Relaxed surfaces of FeBi3N2Ca8O (P4/mmm)

Miller indices refer to the conventional cell with roughly a = 4.9 Å, c = 13.8 Å. A slab's termination, or an adsorbate's site, needn't be the most stable one. Unless it was free, the lattice is the bulk crystal's, which may come from another functional.

A (001) slab (6 Bi, 16 Ca, 2 Fe, 4 N and 2 O atoms, net moment 0.3 μB), relaxed in r2SCAN+rVV10 with the first 17 atoms held:
30
Lattice="4.935 0 0 0 4.935 0 0 0 39.9361" pbc="T T F"
Bi 2.467 2.467 12.339
Ca 0 0 12.541
N 0 0 14.86
Ca 2.467 0 14.936
Ca 0 2.467 14.936
Fe 0 0 16.834
Bi 2.467 2.467 16.834
Ca 2.467 0 18.733
Ca 0 2.467 18.733
N 0 0 18.809
Ca 0 0 21.128
Bi 2.467 2.467 21.33
O 0 0 23.643
Ca 2.467 0 23.643
Ca 0 2.467 23.643
Bi 2.467 2.467 25.957
Ca 0 0 26.159
Ca 0 0 7.563
Bi 2.467 2.467 7.716
O 0 0 9.946
Ca 2.467 0 9.995
Ca 0 2.467 9.995
N 0 0 28.45
Ca 2.467 0 28.583
Ca 0 2.467 28.583
Fe 0 0 30.456
Bi 2.467 2.467 30.523
N 0 0 32.309
Ca 2.467 0 32.486
Ca 0 2.467 32.486

A (100) slab (18 Bi, 48 Ca, 6 Fe, 12 N and 6 O atoms), relaxed in r2SCAN+rVV10 with the first 30 atoms held:
90
Lattice="4.935 0 0 0 27.2351 0 0 0 27.3574" pbc="T T F"
Fe 0 0 12.445
Ca 2.467 1.898 12.445
N 0 1.974 12.445
Ca 0 4.293 12.445
O 0 6.809 12.445
Ca 2.467 6.809 12.445
Ca 0 9.324 12.445
N 0 11.643 12.445
Ca 2.467 11.719 12.445
Fe 0 13.618 12.445
Ca 2.467 15.516 12.445
N 0 15.592 12.445
Ca 0 17.911 12.445
O 0 20.426 12.445
Ca 2.467 20.426 12.445
Ca 0 22.942 12.445
N 0 25.261 12.445
Ca 2.467 25.337 12.445
Bi 2.467 0 14.912
Ca 0 1.898 14.912
Bi 2.467 4.495 14.912
Ca 0 6.809 14.912
Bi 2.467 9.122 14.912
Ca 0 11.719 14.912
Bi 2.467 13.618 14.912
Ca 0 15.516 14.912
Bi 2.467 18.113 14.912
Ca 0 20.426 14.912
Bi 2.467 22.74 14.912
Ca 0 25.337 14.912
Ca 2.467 1.873 7.348
Ca 2.467 11.745 7.348
Ca 2.467 15.49 7.348
Ca 2.467 25.363 7.348
Ca 0 4.289 7.439
Ca 0 9.328 7.439
Ca 0 17.907 7.439
Ca 0 22.946 7.439
Fe 0 0 7.458
N 0 1.922 7.543
Ca 2.467 6.809 7.525
N 0 11.696 7.543
Fe 0 13.618 7.458
N 0 15.539 7.543
Ca 2.467 20.426 7.525
N 0 25.313 7.543
O 0 6.809 7.738
O 0 20.426 7.738
Ca 0 1.919 9.949
Ca 0 11.698 9.949
Ca 0 15.537 9.949
Ca 0 25.316 9.949
Bi 2.467 0 9.959
Bi 2.467 4.463 9.984
Ca 0 6.809 9.99
Bi 2.467 9.155 9.984
Bi 2.467 13.618 9.959
Bi 2.467 18.08 9.984
Ca 0 20.426 9.99
Bi 2.467 22.772 9.984
O 0 6.809 17.242
O 0 20.426 17.242
N 0 1.938 17.415
Ca 0 4.326 17.385
Ca 2.467 6.809 17.352
Ca 0 9.291 17.385
N 0 11.679 17.415
N 0 15.556 17.415
Ca 0 17.944 17.385
Ca 2.467 20.426 17.352
Ca 0 22.909 17.385
N 0 25.297 17.415
Ca 2.467 1.927 17.482
Ca 2.467 11.691 17.482
Ca 2.467 15.544 17.482
Ca 2.467 25.308 17.482
Fe 0 0 17.564
Fe 0 13.618 17.564
Bi 2.467 4.514 19.592
Bi 2.467 9.104 19.592
Bi 2.467 18.131 19.592
Bi 2.467 22.721 19.592
Ca 0 6.809 19.804
Ca 0 20.426 19.804
Ca 0 2.092 19.903
Ca 0 11.525 19.903
Ca 0 15.71 19.903
Ca 0 25.143 19.903
Bi 2.467 0 20.038
Bi 2.467 13.618 20.038

A (101) slab (18 Bi, 48 Ca, 6 Fe, 12 N and 6 O atoms), relaxed in r2SCAN+rVV10 with the first 34 atoms held:
90
Lattice="4.935 0 0 0 28.9683 0 0 0 28.7287" pbc="T T F"
Ca 0 2.355 11.939
Ca 0 16.839 11.939
Ca 0 10.177 12.15
Ca 0 24.662 12.15
O 0 4.72 12.796
Ca 2.467 4.72 12.796
Bi 2.467 11.962 12.796
O 0 19.204 12.796
Ca 2.467 19.204 12.796
Bi 2.467 26.446 12.796
Ca 0 13.747 13.443
Ca 0 28.231 13.443
Ca 0 7.085 13.654
Ca 0 21.569 13.654
Bi 2.467 1.704 14.328
Bi 2.467 16.188 14.328
N 0 9.265 14.444
N 0 23.749 14.444
Ca 2.467 9.337 14.47
Ca 2.467 23.821 14.47
Ca 0 3.879 15.116
Fe 0 11.121 15.116
Ca 0 18.363 15.116
Fe 0 25.606 15.116
Ca 2.467 12.906 15.763
N 0 12.977 15.789
Ca 2.467 27.39 15.763
N 0 27.462 15.789
Bi 2.467 6.054 15.905
Bi 2.467 20.539 15.905
Ca 0 0.673 16.579
Ca 0 15.158 16.579
Ca 0 8.496 16.789
Ca 0 22.98 16.789
Ca 0 11.886 7.527
Ca 0 26.37 7.527
Bi 2.467 13.721 7.789
Bi 2.467 28.205 7.789
Ca 2.467 6.212 8.283
Ca 2.467 20.696 8.283
O 0 6.493 8.537
O 0 20.977 8.537
Ca 0 1.056 8.791
Ca 0 15.54 8.791
Ca 0 8.626 9.102
Ca 0 23.11 9.102
N 0 10.997 9.721
N 0 25.481 9.721
Bi 2.467 3.288 9.813
Ca 2.467 11.054 9.788
Bi 2.467 17.772 9.813
Ca 2.467 25.538 9.788
Fe 0 12.821 10.419
Fe 0 27.305 10.419
Ca 0 5.405 10.455
Ca 0 19.889 10.455
Ca 2.467 0.113 11.012
N 0 0.162 11.05
N 0 14.646 11.05
Ca 2.467 14.597 11.012
Bi 2.467 7.771 11.303
Bi 2.467 22.255 11.303
O 0 2.942 17.307
O 0 17.427 17.307
Ca 2.467 3.089 17.409
Bi 2.467 10.269 17.425
Ca 2.467 17.573 17.409
Bi 2.467 24.753 17.425
Ca 0 12.104 18.075
Ca 0 26.589 18.075
Ca 0 5.546 18.528
Ca 0 20.03 18.528
Bi 2.467 14.465 19.022
Bi 2.467 28.949 19.022
N 0 7.787 19.062
N 0 22.271 19.062
Ca 2.467 7.598 19.445
Ca 2.467 22.082 19.445
Ca 0 2.449 19.673
Ca 0 16.933 19.673
Fe 0 9.498 19.758
Fe 0 23.982 19.758
Bi 2.467 4.422 20.265
Bi 2.467 18.906 20.265
Ca 2.467 11.152 20.448
N 0 11.311 20.363
Ca 2.467 25.636 20.448
N 0 25.795 20.363
Ca 0 13.351 21.182
Ca 0 27.835 21.182

A (201) slab (18 Bi, 48 Ca, 6 Fe, 12 N and 6 O atoms, net moment 0.2 μB), relaxed in r2SCAN+rVV10 with the first 45 atoms held:
90
Lattice="4.935 0 0 0 27.6786 0 0 0 30.6916" pbc="T T F"
Ca 0 6.26 11.917
O 0 20.099 11.917
Ca 2.467 20.099 11.917
Bi 2.467 8.536 12.33
Ca 0 22.574 12.366
Ca 0 11.092 12.793
N 0 24.856 12.779
Ca 2.467 24.931 12.793
Bi 2.467 12.959 13.131
Fe 0 26.799 13.131
Ca 2.467 0.988 13.47
N 0 1.063 13.483
Ca 0 14.827 13.47
Ca 0 3.344 13.897
Bi 2.467 17.383 13.933
O 0 5.82 14.345
Ca 2.467 5.82 14.345
Ca 0 19.659 14.345
Ca 0 8.295 14.794
Bi 2.467 21.936 14.758
N 0 10.577 15.207
Ca 2.467 10.652 15.221
Ca 0 24.491 15.221
Fe 0 12.519 15.559
Bi 2.467 26.359 15.559
Ca 0 0.548 15.898
Ca 2.467 14.387 15.898
N 0 14.462 15.911
Ca 0 16.744 16.325
Bi 2.467 3.103 16.361
Ca 0 5.38 16.773
O 0 19.219 16.773
Ca 2.467 19.219 16.773
Bi 2.467 7.656 17.186
Ca 0 21.694 17.222
Ca 0 10.212 17.649
N 0 23.976 17.635
Ca 2.467 24.051 17.649
Bi 2.467 12.08 17.987
Fe 0 25.919 17.987
Ca 2.467 0.108 18.326
N 0 0.183 18.339
Ca 0 13.947 18.326
Ca 0 2.465 18.753
Bi 2.467 16.503 18.789
Ca 0 23.753 7.492
Ca 2.467 26.039 7.832
N 0 25.924 7.991
Fe 0 0.136 8.255
Ca 2.467 1.978 8.51
N 0 1.986 8.681
Ca 0 4.308 8.963
Bi 2.467 18.245 9.332
Ca 2.467 6.706 9.498
Ca 0 20.284 9.548
O 0 6.648 9.703
Bi 2.467 22.905 9.82
Ca 0 9.155 9.868
Ca 2.467 11.506 10.258
N 0 11.405 10.411
Ca 0 25.393 10.364
Fe 0 13.301 10.705
Ca 2.467 15.253 10.687
Bi 2.467 27.296 10.72
Ca 0 1.505 11.036
N 0 15.114 11.1
Ca 0 17.464 11.25
Bi 2.467 3.968 11.524
O 0 4.982 19.082
Ca 2.467 4.944 19.172
Ca 0 18.956 19.198
Bi 2.467 21.129 19.445
Ca 0 7.38 19.64
N 0 9.737 20.117
Ca 0 23.525 20.051
Ca 2.467 9.742 20.17
Fe 0 11.624 20.489
Bi 2.467 25.458 20.561
Ca 2.467 13.507 20.788
N 0 13.558 20.848
Ca 0 27.518 20.776
Bi 2.467 2.279 20.951
Ca 0 16.012 21.07
O 0 18.207 21.277
Ca 2.467 18.543 21.476
Ca 0 4.495 21.56
Bi 2.467 6.836 21.799
Ca 0 9.135 22.502
Bi 2.467 11.193 23.127
Ca 0 13.051 23.161
